Relaxed point defects in Cu2InGaO4 (P-3m1)

Each is one defect in a periodic cell, named by the atoms that it adds and removes. Nearby atoms may have rearranged, and its site needn't be the most stable one. Unless it was free, the lattice is the bulk crystal's, which may come from another functional.

One O vacancy (Cu24Ga12In12O47, charge +2), loosely relaxed in r2SCAN:
95
Lattice="9.3979 5.4259 0 0 10.8517 0 0 0 11.5477" pbc="T T T"
In 4.696 2.719 0.011
In 3.122 5.429 0.034
In 1.555 8.139 0.023
In 4.686 8.141 0.01
In 7.817 8.141 0.02
In 6.253 10.857 0.012
In 7.823 13.567 0.028
O 0 1.805 1.106
O 3.103 1.815 1.146
O 1.536 4.485 1.143
O 7.835 4.552 1.141
O 4.673 9.958 1.148
O 4.704 4.528 1.151
O 3.121 7.241 1.165
O 6.252 7.227 1.158
O 1.543 9.978 1.152
O 7.83 9.954 1.156
O 9.391 12.645 1.155
O 6.251 12.663 1.162
Cu 0.694 1.57 2.843
Cu 3.11 1.842 2.986
Cu 1.519 4.368 2.979
Cu 4.728 4.554 2.978
Cu 7.896 4.587 2.978
Cu 3.159 7.237 2.989
Cu 6.228 7.255 2.992
Cu 4.696 9.948 2.978
Cu 1.501 10.029 2.989
Cu 7.802 9.96 2.99
Cu 6.272 12.649 2.987
Cu 9.376 12.617 2.98
O 3.136 1.838 4.829
O 1.578 4.481 4.824
O 4.72 4.538 4.82
O 3.128 7.233 4.83
O 6.266 7.271 4.843
O 1.533 9.945 4.831
O 7.796 9.927 4.84
O 4.674 9.96 4.824
O 9.396 12.628 4.821
O 6.265 12.665 4.829
O 7.871 15.377 4.828
Ga 6.276 5.437 5.753
Ga 3.172 5.456 5.776
Ga 1.567 8.078 5.778
Ga 4.648 8.157 5.782
Ga 9.388 10.83 5.755
Ga 3.127 10.853 5.756
Ga 6.221 10.886 5.782
Ga 7.828 13.514 5.775
Ga 4.753 13.591 5.78
Ga 1.732 2.811 5.883
Ga 7.651 8.245 5.898
Ga 9.393 16.089 5.89
O 1.456 0.973 6.598
O 7.942 6.405 6.612
O 9.39 8.908 6.614
O 1.566 6.275 6.719
O 4.727 6.353 6.724
O 3.084 9.056 6.72
O 7.824 11.719 6.724
O 4.663 11.787 6.723
O 6.31 14.491 6.719
O 3.217 3.665 6.751
O 0.002 8.947 6.753
O 6.171 9.096 6.77
Cu 1.46 0.971 8.487
Cu 7.937 6.426 8.507
Cu 9.364 8.905 8.506
Cu 3.202 3.663 8.593
Cu 1.581 6.312 8.573
Cu 4.684 6.344 8.573
Cu 0.002 8.957 8.596
Cu 3.091 9.037 8.571
Cu 6.214 9.075 8.61
Cu 4.684 11.788 8.571
Cu 7.812 11.759 8.572
Cu 6.287 14.467 8.57
O 9.364 9.039 10.349
O 1.564 11.753 10.328
O 3.141 3.633 10.415
O 1.567 6.328 10.412
O 4.675 6.335 10.407
O 7.819 6.354 10.35
O 3.112 9.038 10.408
O 6.253 9.047 10.431
O 4.689 11.768 10.406
O 7.812 11.766 10.407
O 6.267 14.467 10.406
O 9.39 14.45 10.417
In 1.551 2.712 11.471
In 6.26 5.437 11.517
In 9.386 5.432 11.486
In 9.384 10.848 11.519
In 3.115 10.857 11.524

One O vacancy (Cu24Ga12In12O47, charge +1, atomic moments summing to 0.7 μB), loosely relaxed in r2SCAN:
95
Lattice="9.3979 5.4259 0 0 10.8517 0 0 0 11.5477" pbc="T T T"
In 4.684 2.719 0.001
In 3.119 5.427 0.006
In 9.385 5.446 0.005
In 1.552 8.145 0.02
In 4.69 8.141 0.005
In 6.256 10.854 0.012
In 7.82 13.57 0.01
In 7.832 8.135 0.064
O 3.105 1.809 1.135
O 1.536 4.513 1.132
O 4.695 4.53 1.137
O 7.814 4.541 1.142
O 1.553 9.972 1.149
O 4.675 9.956 1.144
O 9.383 12.649 1.143
O 6.248 12.668 1.149
O 0.015 1.808 1.21
O 3.121 7.236 1.15
O 6.246 7.222 1.159
O 7.833 9.965 1.159
Cu 3.042 1.791 2.973
Cu 1.507 4.437 2.968
Cu 4.728 4.549 2.97
Cu 7.851 4.562 2.977
Cu 3.161 7.223 2.981
Cu 6.232 7.232 2.994
Cu 4.698 9.939 2.978
Cu 7.832 9.964 2.993
Cu 1.524 10.059 2.986
Cu 9.374 12.625 2.975
Cu 6.283 12.658 2.981
Cu 0.395 1.761 3.149
O 1.58 4.531 4.807
O 4.723 4.528 4.814
O 0.005 7.212 4.819
O 3.141 7.224 4.823
O 6.266 7.254 4.838
O 1.577 9.92 4.823
O 4.698 9.946 4.824
O 7.811 9.942 4.836
O 3.182 12.65 4.811
O 6.28 12.661 4.824
O 7.852 15.365 4.821
Ga 1.658 2.747 5.735
Ga 0.006 5.41 5.763
Ga 3.162 5.431 5.77
Ga 6.282 5.427 5.759
Ga 1.577 8.095 5.771
Ga 4.668 8.145 5.779
Ga 0.021 10.728 5.8
Ga 3.142 10.845 5.765
Ga 6.245 10.875 5.777
Ga 7.84 13.532 5.774
Ga 4.736 13.575 5.771
Ga 7.707 8.214 5.851
O 1.504 0.94 6.637
O 7.933 6.387 6.635
O 9.394 8.936 6.634
O 3.162 3.624 6.712
O 1.574 6.297 6.72
O 4.726 6.333 6.72
O 0.01 8.994 6.736
O 3.116 9.043 6.725
O 7.84 11.731 6.722
O 4.693 11.765 6.725
O 6.297 14.481 6.718
O 6.214 9.071 6.758
Cu 1.487 0.951 8.512
Cu 7.94 6.412 8.523
Cu 9.379 8.916 8.518
Cu 3.134 3.621 8.561
Cu 1.581 6.332 8.565
Cu 4.689 6.334 8.562
Cu 0.006 9.024 8.585
Cu 3.11 9.033 8.57
Cu 6.259 9.051 8.602
Cu 4.7 11.771 8.568
Cu 7.815 11.76 8.564
Cu 6.275 14.463 8.562
O 1.546 0.908 10.361
O 3.117 3.622 10.397
O 6.256 3.617 10.397
O 1.56 6.34 10.401
O 4.678 6.337 10.396
O 7.833 6.359 10.378
O 3.116 9.038 10.406
O 6.272 9.038 10.434
O 9.366 9.027 10.371
O 4.692 11.762 10.403
O 7.808 11.767 10.398
O 9.388 14.478 10.419
In 1.541 2.711 11.527
In 6.257 5.437 11.512
In 3.115 10.857 11.521
In 9.381 10.851 11.507

One Cu vacancy (Cu23Ga12In12O48, charge -1), loosely relaxed in r2SCAN:
95
Lattice="9.3979 5.4259 0 0 10.8517 0 0 0 11.5477" pbc="T T T"
In 0.001 5.427 0.008
In 6.265 5.425 0.007
In 3.135 10.851 0.006
In 0.001 0.026 0.072
In 1.544 2.7 0.072
In 7.857 8.126 0.07
O 0.001 1.809 1.142
O 4.69 4.517 1.13
O 0 7.246 1.131
O 3.133 7.234 1.122
O 4.708 9.943 1.13
O 6.266 12.661 1.123
O 1.58 4.555 1.156
O 6.233 7.228 1.156
O 1.591 9.921 1.155
O 7.821 9.981 1.156
O 3.168 12.654 1.154
O 7.809 15.346 1.155
Cu 4.682 4.514 2.973
Cu 1.617 4.614 2.988
Cu 3.131 7.23 2.968
Cu 6.167 7.226 2.988
Cu 0 7.254 2.974
Cu 1.62 9.859 2.987
Cu 4.715 9.942 2.974
Cu 7.782 10.039 2.989
Cu 3.234 12.657 2.987
Cu 6.264 12.664 2.968
Cu 7.774 15.284 2.987
O 1.566 4.539 4.822
O 4.69 4.517 4.82
O 3.133 7.234 4.817
O 6.249 7.226 4.821
O 1.58 9.936 4.821
O 4.706 9.943 4.82
O 7.828 9.964 4.823
O 3.147 12.652 4.821
O 6.263 12.662 4.816
O 9.396 12.67 4.821
O 7.815 15.361 4.821
O 9.396 7.232 4.888
Ga 1.525 2.687 5.736
Ga 9.397 5.467 5.737
Ga 7.87 8.113 5.739
Ga 4.686 2.708 5.772
Ga 3.123 5.42 5.772
Ga 6.259 5.422 5.774
Ga 1.565 8.149 5.772
Ga 4.71 8.134 5.771
Ga 3.137 10.849 5.773
Ga 6.273 10.847 5.772
Ga 9.397 10.858 5.774
Ga 7.831 13.574 5.772
O 3.114 3.607 6.719
O 6.249 3.608 6.719
O 0 3.664 6.741
O 1.566 6.346 6.72
O 4.686 6.321 6.72
O 7.791 6.304 6.742
O 3.147 9.035 6.719
O 6.282 9.034 6.72
O -0.001 9.06 6.719
O 1.606 11.73 6.742
O 4.712 11.748 6.719
O 7.831 11.772 6.72
Cu 3.085 3.588 8.564
Cu 6.258 3.623 8.556
Cu 0.003 3.666 8.58
Cu 1.556 6.334 8.557
Cu 4.702 6.318 8.556
Cu 7.791 6.303 8.582
Cu 3.142 9.049 8.556
Cu 6.309 9.017 8.566
Cu 0.001 9.093 8.564
Cu 1.608 11.733 8.581
Cu 4.698 11.743 8.556
Cu 7.841 11.759 8.557
O 0.002 3.635 10.417
O 3.099 3.597 10.409
O 6.255 3.62 10.391
O 1.559 6.339 10.392
O 4.698 6.32 10.391
O 7.819 6.321 10.418
O 3.145 9.045 10.391
O 6.3 9.024 10.411
O 0.001 9.083 10.409
O 1.582 11.748 10.417
O 4.704 11.745 10.39
O 7.84 11.764 10.391
In 4.694 2.71 11.527
In 3.128 5.422 11.525
In 1.567 8.146 11.527
In 4.706 8.135 11.53
In 6.272 10.848 11.528
In 7.833 13.572 11.526

One Ga vacancy (Cu24Ga11In12O48, charge -3), loosely relaxed in r2SCAN:
95
Lattice="9.3979 5.4259 0 0 10.8517 0 0 0 11.5477" pbc="T T T"
In 4.713 2.721 0.004
In 0.01 5.432 0.003
In 6.277 5.431 0.001
In 4.711 8.144 0
In 0.015 10.857 0.008
O 0.012 1.821 1.131
O 1.583 4.528 1.136
O 4.709 4.531 1.141
O 0.012 7.237 1.125
O 3.142 7.239 1.136
O 6.275 7.245 1.125
O 1.585 9.952 1.135
O 4.712 9.956 1.137
O 7.84 9.951 1.137
O 3.149 12.668 1.124
O 6.281 12.664 1.138
O 7.841 15.376 1.135
Cu 3.176 1.835 2.964
Cu 0 1.981 2.973
Cu 1.566 4.515 2.988
Cu 4.707 4.519 2.993
Cu 3.132 7.241 2.989
Cu 6.223 7.266 2.964
Cu 1.716 9.863 2.977
Cu 4.692 9.946 2.989
Cu 7.834 9.939 2.989
Cu 9.395 12.613 2.965
Cu 6.27 12.669 2.991
Cu 7.687 15.285 2.976
O 3.17 1.831 4.778
O 7.556 4.361 4.759
O 1.571 4.54 4.82
O 4.661 4.519 4.825
O 3.134 7.202 4.821
O 6.204 7.26 4.778
O 9.386 7.534 4.758
O 1.816 9.79 4.763
O 4.715 9.944 4.822
O 7.802 9.964 4.821
O 6.241 12.628 4.822
O 9.386 12.596 4.78
Ga 1.527 2.663 5.772
Ga 4.686 2.705 5.773
Ga 3.121 5.42 5.772
Ga 6.309 5.42 5.773
Ga 4.686 8.131 5.772
Ga 7.847 8.086 5.772
Ga 1.53 8.179 5.775
Ga 3.07 10.846 5.773
Ga 6.254 10.845 5.772
Ga 9.385 10.845 5.772
Ga 7.848 13.604 5.774
O 3.133 3.637 6.721
O 1.572 6.301 6.721
O 4.662 6.319 6.722
O 6.243 9.062 6.72
O 4.715 11.745 6.723
O 7.803 11.727 6.722
O 1.819 1.052 6.784
O 6.204 3.581 6.766
O 7.559 6.476 6.786
O 3.172 9.006 6.766
O 9.389 9.095 6.765
O 9.387 14.155 6.788
Cu 1.706 0.987 8.568
Cu 3.137 3.612 8.553
Cu 6.216 3.591 8.579
Cu 0.006 3.675 8.578
Cu 1.558 6.331 8.553
Cu 4.709 6.332 8.553
Cu 7.697 6.404 8.569
Cu 0 8.888 8.569
Cu 3.183 9.014 8.579
Cu 6.264 9.038 8.552
Cu 4.696 11.761 8.554
Cu 7.839 11.756 8.553
O 1.578 0.911 10.411
O 0.014 3.633 10.416
O 3.148 3.625 10.405
O 6.27 3.621 10.418
O 1.578 6.336 10.406
O 4.712 6.335 10.405
O 7.845 6.333 10.413
O 3.153 9.045 10.417
O 0.013 9.052 10.411
O 6.276 9.051 10.403
O 4.714 11.763 10.406
O 7.843 11.761 10.405
In 1.578 2.718 11.541
In 3.147 5.432 11.542
In 1.577 8.149 11.543
In 7.846 8.145 11.537
In 3.142 10.856 11.541
In 6.279 10.857 11.546
In 7.845 13.573 11.539

One Ga vacancy (Cu24Ga11In12O48, charge -2, atomic moments summing to 1.1 μB), loosely relaxed in r2SCAN:
95
Lattice="9.3979 5.4259 0 0 10.8517 0 0 0 11.5477" pbc="T T T"
In 4.718 2.725 0.001
In 0.013 5.432 0.001
In 4.713 8.145 -0.001
In 0.018 10.858 0.003
O 0.016 1.821 1.134
O 1.586 4.529 1.14
O 4.714 4.53 1.145
O 0.015 7.238 1.126
O 3.147 7.24 1.14
O 6.28 7.245 1.125
O 1.586 9.953 1.137
O 4.716 9.958 1.14
O 7.846 9.953 1.142
O 3.154 12.671 1.126
O 6.284 12.667 1.143
O 7.845 15.378 1.137
Cu 3.175 1.836 2.965
Cu 1.562 4.514 2.99
Cu 4.708 4.516 2.994
Cu 3.131 7.246 2.991
Cu 6.223 7.265 2.965
Cu 9.396 7.418 2.975
Cu 1.723 9.856 2.978
Cu 4.688 9.942 2.99
Cu 7.838 9.938 2.992
Cu 9.394 12.611 2.965
Cu 6.269 12.673 2.993
Cu 7.68 15.283 2.976
O 3.163 1.83 4.778
O 7.551 4.361 4.756
O 1.567 4.537 4.82
O 4.657 4.517 4.825
O 3.127 7.203 4.821
O 6.203 7.256 4.778
O 9.382 7.531 4.757
O 1.808 9.792 4.76
O 4.71 9.943 4.821
O 7.8 9.96 4.822
O 6.238 12.628 4.823
O 9.382 12.598 4.778
Ga 1.526 2.663 5.772
Ga 4.682 2.703 5.774
Ga 3.117 5.42 5.773
Ga 6.302 5.42 5.773
Ga 4.683 8.13 5.772
Ga 7.843 8.086 5.774
Ga 1.528 8.176 5.773
Ga 3.069 10.843 5.772
Ga 6.251 10.842 5.773
Ga 9.382 10.844 5.772
Ga 7.844 13.6 5.772
O 3.13 3.635 6.723
O 1.567 6.302 6.722
O 4.659 6.318 6.721
O 6.241 9.058 6.721
O 4.711 11.744 6.724
O 7.801 11.726 6.722
O 1.813 1.047 6.784
O 7.56 6.47 6.787
O 3.168 9.007 6.765
O 9.386 9.091 6.765
O 9.384 14.157 6.788
O 6.204 14.431 6.764
Cu 1.717 0.991 8.566
Cu 3.136 3.608 8.553
Cu 6.22 3.591 8.576
Cu 0.006 3.675 8.577
Cu 1.556 6.332 8.553
Cu 4.712 6.335 8.552
Cu 7.689 6.41 8.567
Cu 0.002 8.879 8.567
Cu 3.183 9.015 8.578
Cu 6.262 9.034 8.552
Cu 4.694 11.763 8.554
Cu 7.841 11.759 8.552
O 1.582 0.913 10.408
O 0.018 3.633 10.415
O 3.15 3.626 10.403
O 1.582 6.337 10.404
O 4.715 6.337 10.402
O 7.847 6.336 10.41
O 3.154 9.048 10.416
O 0.016 9.051 10.408
O 6.279 9.054 10.402
O 4.716 11.765 10.405
O 7.847 11.764 10.402
O 6.276 14.474 10.414
In 1.581 2.721 11.543
In 3.153 5.434 11.544
In 6.277 5.431 11.546
In 1.583 8.149 11.544
In 7.849 8.149 11.538
In 3.145 10.857 11.543
In 6.285 10.86 11.546
In 7.845 13.572 11.541

One In vacancy (Cu24Ga12In11O48, charge -3), loosely relaxed in r2SCAN:
95
Lattice="9.3979 5.4259 0 0 10.8517 0 0 0 11.5477" pbc="T T T"
In 1.498 2.623 -0.001
In 6.389 5.439 0
In 6.263 10.863 0.001
O 1.572 4.516 1.131
O 4.712 4.554 1.13
O 3.105 7.252 1.128
O 7.821 9.94 1.131
O 4.68 9.98 1.13
O 6.286 12.679 1.128
O 3.158 1.841 1.159
O 7.747 4.487 1.227
O 6.235 7.267 1.159
O 9.395 7.345 1.226
O 1.645 9.916 1.226
O 9.393 12.641 1.159
Cu 3.149 1.821 2.981
Cu -0.001 1.913 3.002
Cu 1.554 4.496 2.964
Cu 4.731 4.526 2.964
Cu 7.736 4.465 3.003
Cu 6.249 7.247 2.98
Cu 3.114 7.262 2.963
Cu 1.658 9.898 3.002
Cu 7.844 9.919 2.964
Cu 4.666 9.953 2.963
Cu 9.394 12.643 2.98
Cu 6.284 12.691 2.962
O 0.002 1.808 4.844
O 1.573 4.513 4.822
O 4.699 4.514 4.822
O 0.002 7.208 4.827
O 3.133 7.221 4.821
O 6.255 7.232 4.827
O 1.578 9.932 4.844
O 4.703 9.94 4.821
O 7.83 9.938 4.822
O 6.269 12.647 4.82
O 3.148 12.658 4.827
O 7.824 15.357 4.845
Ga 1.57 2.705 5.771
Ga 0.003 5.415 5.772
Ga 3.136 5.417 5.773
Ga 6.265 5.416 5.772
Ga 1.569 8.127 5.771
Ga 4.703 8.127 5.772
Ga 7.833 8.13 5.771
Ga 0.003 10.84 5.771
Ga 3.137 10.842 5.772
Ga 6.267 10.843 5.773
Ga 4.702 13.552 5.772
Ga 7.834 13.552 5.771
O 0.004 3.622 6.713
O 3.135 3.611 6.723
O 1.573 6.321 6.724
O 4.701 6.317 6.725
O 7.827 6.324 6.699
O 0.003 9.021 6.699
O 3.15 9.024 6.714
O 6.27 9.037 6.723
O 4.703 11.742 6.725
O 7.831 11.745 6.724
O 1.578 11.752 6.699
O 6.254 14.45 6.714
Cu 1.656 0.962 8.541
Cu 7.746 6.381 8.541
Cu 0 8.937 8.54
Cu 0.005 3.638 8.559
Cu 3.113 3.594 8.581
Cu 6.249 3.609 8.56
Cu 4.732 6.329 8.583
Cu 1.554 6.361 8.582
Cu 3.152 9.033 8.56
Cu 6.283 9.021 8.582
Cu 4.669 11.753 8.583
Cu 7.843 11.784 8.582
O 1.645 0.97 10.318
O 7.748 6.392 10.319
O 9.395 14.393 10.317
O 3.107 3.627 10.415
O 6.233 3.616 10.381
O 4.712 6.326 10.417
O 1.571 6.367 10.416
O 3.158 9.042 10.381
O 6.286 9.052 10.415
O 9.397 9.093 10.379
O 4.681 11.751 10.417
O 7.82 11.791 10.416
In 4.697 2.728 11.546
In 3.13 5.438 11.546
In 7.896 8.048 11.544
In 4.695 8.154 11.546
In 1.5 8.265 11.546
In 3.002 10.866 11.546
In 9.395 10.863 11.546
In 7.891 13.689 11.543

One In vacancy (Cu24Ga12In11O48, charge -2, atomic moments summing to 1.1 μB), loosely relaxed in r2SCAN:
95
Lattice="9.3979 5.4259 0 0 10.8517 0 0 0 11.5477" pbc="T T T"
In 3.13 5.44 -0.001
In 1.503 8.266 0.001
In 3.005 10.863 0
In 6.262 10.863 0
O 1.573 4.516 1.133
O 4.714 4.554 1.131
O 3.106 7.254 1.13
O 7.823 9.94 1.132
O 4.68 9.982 1.133
O 6.286 12.681 1.13
O 3.155 1.842 1.16
O 7.751 4.491 1.227
O 6.238 7.266 1.16
O 9.396 7.344 1.227
O 1.639 9.92 1.228
O 9.393 12.644 1.159
Cu 3.148 1.82 2.98
Cu 1.552 4.494 2.964
Cu 4.735 4.525 2.963
Cu 6.248 7.248 2.98
Cu 3.115 7.264 2.962
Cu 9.397 7.346 2.999
Cu 1.661 9.894 3.002
Cu 7.847 9.916 2.964
Cu 4.664 9.95 2.964
Cu 9.395 12.641 2.979
Cu 6.285 12.693 2.961
Cu 7.733 15.315 2.999
O 0.003 1.807 4.84
O 1.573 4.512 4.819
O 4.7 4.512 4.819
O 0.001 7.209 4.824
O 3.133 7.221 4.819
O 6.257 7.23 4.825
O 1.576 9.933 4.844
O 4.702 9.94 4.821
O 7.831 9.937 4.82
O 6.268 12.647 4.817
O 3.145 12.656 4.825
O 7.824 15.356 4.84
Ga 1.571 2.706 5.771
Ga 0.003 5.414 5.772
Ga 3.136 5.417 5.773
Ga 6.264 5.416 5.773
Ga 1.57 8.124 5.77
Ga 4.702 8.125 5.772
Ga 7.831 8.131 5.773
Ga 0.003 10.839 5.772
Ga 3.139 10.84 5.772
Ga 6.266 10.841 5.773
Ga 7.834 13.549 5.771
Ga 4.701 13.551 5.771
O 0.005 3.618 6.714
O 3.136 3.609 6.725
O 1.571 6.319 6.726
O 4.701 6.315 6.726
O 7.829 6.322 6.701
O 0.002 9.02 6.703
O 3.147 9.024 6.715
O 6.269 9.035 6.724
O 4.702 11.743 6.727
O 7.831 11.745 6.726
O 1.578 11.751 6.705
O 6.258 14.45 6.715
Cu 1.66 0.965 8.546
Cu 7.743 6.384 8.544
Cu 0 8.93 8.545
Cu 0.003 3.641 8.559
Cu 3.114 3.591 8.581
Cu 6.25 3.609 8.559
Cu 4.733 6.33 8.583
Cu 1.551 6.364 8.583
Cu 3.152 9.031 8.56
Cu 6.282 9.019 8.581
Cu 4.664 11.755 8.584
Cu 7.846 11.786 8.582
O 1.641 0.969 10.319
O 7.753 6.391 10.318
O 9.395 14.396 10.318
O 3.107 3.627 10.412
O 6.234 3.617 10.378
O -0.001 3.666 10.377
O 4.711 6.327 10.415
O 1.57 6.37 10.415
O 3.156 9.044 10.38
O 6.285 9.054 10.413
O 4.678 11.754 10.415
O 7.819 11.794 10.414
In 1.499 2.628 11.546
In 4.697 2.73 11.545
In 6.387 5.441 11.544
In 7.893 8.051 11.541
In 4.695 8.157 11.546
In 9.395 10.863 11.546
In 7.889 13.689 11.543

One interstitial O atom (Cu24Ga12In12O49, charge -2), loosely relaxed in r2SCAN:
97
Lattice="9.3979 5.4259 0 0 10.8517 0 0 0 11.5477" pbc="T T T"
In 3.136 5.427 0.04
In 6.27 10.854 0.044
In 0.002 0.001 0.09
In 0.001 5.432 0.071
In 4.707 8.136 0.076
In 4.698 13.562 0.076
O 3.106 1.793 1.137
O 0.001 1.868 1.086
O 7.782 4.493 1.082
O 6.296 7.219 1.135
O 0.001 7.267 1.135
O 1.623 9.92 1.084
O 1.577 4.5 1.153
O 4.716 4.543 1.154
O 3.109 7.238 1.156
O 7.825 9.924 1.153
O 4.684 9.971 1.155
O 6.293 12.665 1.155
Cu 3.093 1.792 2.989
Cu 0.016 1.977 2.974
Cu 1.507 4.419 3.006
Cu 4.798 4.514 3.004
Cu 6.29 7.22 2.985
Cu 3.095 7.308 3.002
Cu 1.725 9.88 2.977
Cu 7.893 9.866 3.003
Cu 4.594 9.954 3.003
Cu 9.387 12.694 2.986
Cu 6.325 12.767 3.007
Cu 7.696 15.28 2.972
O 0.004 10.843 3.393
O 3.145 1.817 4.833
O 4.659 4.51 4.847
O 3.157 7.207 4.844
O 6.249 7.243 4.828
O 4.734 9.941 4.846
O 7.823 9.983 4.847
O 9.396 12.643 4.829
O 0.002 2.088 4.862
O 7.579 4.377 4.859
O 1.574 4.557 4.851
O 1.812 9.812 4.869
O 6.237 12.633 4.851
Ga 9.396 16.275 5.313
Ga 1.554 2.738 5.812
Ga 4.676 2.7 5.777
Ga 3.131 5.425 5.769
Ga 6.247 5.402 5.805
Ga 0 5.45 5.777
Ga 1.592 8.136 5.805
Ga 4.719 8.128 5.774
Ga 7.842 8.164 5.803
Ga 3.148 10.832 5.816
Ga 6.264 10.851 5.767
Ga 7.801 13.562 5.808
O 7.85 6.318 6.649
O 1.551 0.9 6.66
O 1.577 6.348 6.749
O 4.706 6.313 6.747
O 6.283 9.045 6.748
O 7.822 11.772 6.749
O 9.395 14.489 6.652
O 3.114 3.618 6.753
O 6.174 3.566 6.791
O 3.224 8.988 6.789
O 9.395 9.144 6.789
O 4.691 11.738 6.751
Cu 1.457 0.853 8.504
Cu 7.944 6.267 8.498
Cu 9.394 14.592 8.5
Cu 3.162 3.635 8.588
Cu 6.15 3.552 8.598
Cu 1.576 6.303 8.585
Cu 4.663 6.347 8.584
Cu 3.258 8.966 8.597
Cu 6.235 9.068 8.585
Cu 9.396 9.168 8.597
Cu 7.829 11.723 8.585
Cu 4.735 11.768 8.587
O 1.538 0.892 10.359
O 3.159 3.624 10.427
O 6.221 3.592 10.414
O 0.002 3.669 10.414
O 1.565 6.309 10.425
O 4.682 6.349 10.425
O 7.861 6.316 10.356
O 3.183 9.015 10.415
O 0.001 9.076 10.358
O 6.243 9.054 10.426
O 7.839 11.733 10.424
O 4.721 11.773 10.426
In 1.569 2.708 11.496
In 6.271 5.432 11.491
In 1.562 8.143 11.494
In 7.832 8.134 11.492
In 3.129 10.859 11.488
In 7.837 13.566 11.492

One interstitial O atom (Cu24Ga12In12O49, charge -1, atomic moments summing to 1 μB), loosely relaxed in r2SCAN:
97
Lattice="9.3979 5.4259 0 0 10.8517 0 0 0 11.5477" pbc="T T T"
In 3.135 5.43 0.044
In 6.269 10.852 0.047
In 0 0.002 0.084
In 4.701 2.717 0.074
In 0.005 5.43 0.07
In 4.705 8.148 0.072
O 3.112 1.797 1.139
O 0.009 1.863 1.094
O 7.778 4.493 1.107
O 6.295 7.223 1.137
O 0.002 7.269 1.138
O 1.621 9.935 1.094
O 1.579 4.501 1.159
O 4.721 4.546 1.165
O 3.111 7.245 1.16
O 7.828 9.925 1.16
O 4.684 9.976 1.162
O 6.298 12.672 1.165
Cu 3.108 1.799 2.987
Cu 0.045 1.923 2.971
Cu 1.521 4.429 3.003
Cu 4.756 4.518 3.003
Cu 6.273 7.232 2.983
Cu 3.104 7.293 3
Cu 1.696 9.937 2.974
Cu 7.876 9.884 3.001
Cu 4.608 9.963 3.004
Cu 6.307 12.715 3.004
Cu 9.393 12.668 2.984
Cu 7.684 15.284 2.988
O 9.321 16.209 3.347
O 3.146 1.816 4.831
O 0.018 2.023 4.845
O 7.599 4.387 4.849
O 1.575 4.542 4.845
O 4.671 4.515 4.842
O 3.149 7.219 4.839
O 6.254 7.236 4.826
O 1.77 9.855 4.849
O 4.724 9.945 4.845
O 7.828 9.967 4.841
O 6.249 12.639 4.841
O 9.395 12.649 4.827
Ga 9.39 16.27 5.378
Ga 1.561 2.726 5.814
Ga 4.681 2.702 5.778
Ga 0.004 5.442 5.774
Ga 3.128 5.427 5.773
Ga 6.245 5.409 5.816
Ga 1.588 8.144 5.798
Ga 4.716 8.131 5.774
Ga 7.846 8.151 5.797
Ga 3.145 10.84 5.819
Ga 6.267 10.846 5.773
Ga 7.809 13.554 5.817
O 1.55 0.895 6.671
O 3.122 3.621 6.747
O 1.574 6.346 6.743
O 4.7 6.318 6.744
O 7.857 6.31 6.653
O 6.282 9.04 6.742
O 4.7 11.743 6.747
O 7.825 11.761 6.746
O 9.396 14.498 6.653
O 3.202 9 6.772
O 9.396 9.117 6.771
O 6.192 14.425 6.779
Cu 1.462 0.852 8.514
Cu 7.947 6.266 8.506
Cu 0.001 9.173 8.506
Cu 3.17 3.645 8.585
Cu 6.165 3.56 8.593
Cu -0.001 3.727 8.585
Cu 1.576 6.3 8.583
Cu 4.656 6.351 8.585
Cu 3.237 8.978 8.587
Cu 6.236 9.069 8.583
Cu 7.827 11.712 8.585
Cu 4.749 11.774 8.586
O 1.542 0.893 10.367
O 3.163 3.63 10.426
O 6.227 3.598 10.414
O 0.004 3.669 10.407
O 1.565 6.314 10.425
O 7.862 6.317 10.364
O 4.682 6.353 10.427
O 3.177 9.022 10.409
O 0.004 9.081 10.364
O 6.247 9.054 10.425
O 7.839 11.734 10.427
O 4.728 11.78 10.427
In 1.569 2.715 11.497
In 6.271 5.431 11.495
In 7.84 8.14 11.497
In 1.568 8.15 11.502
In 3.137 10.857 11.491
In 7.839 13.572 11.492
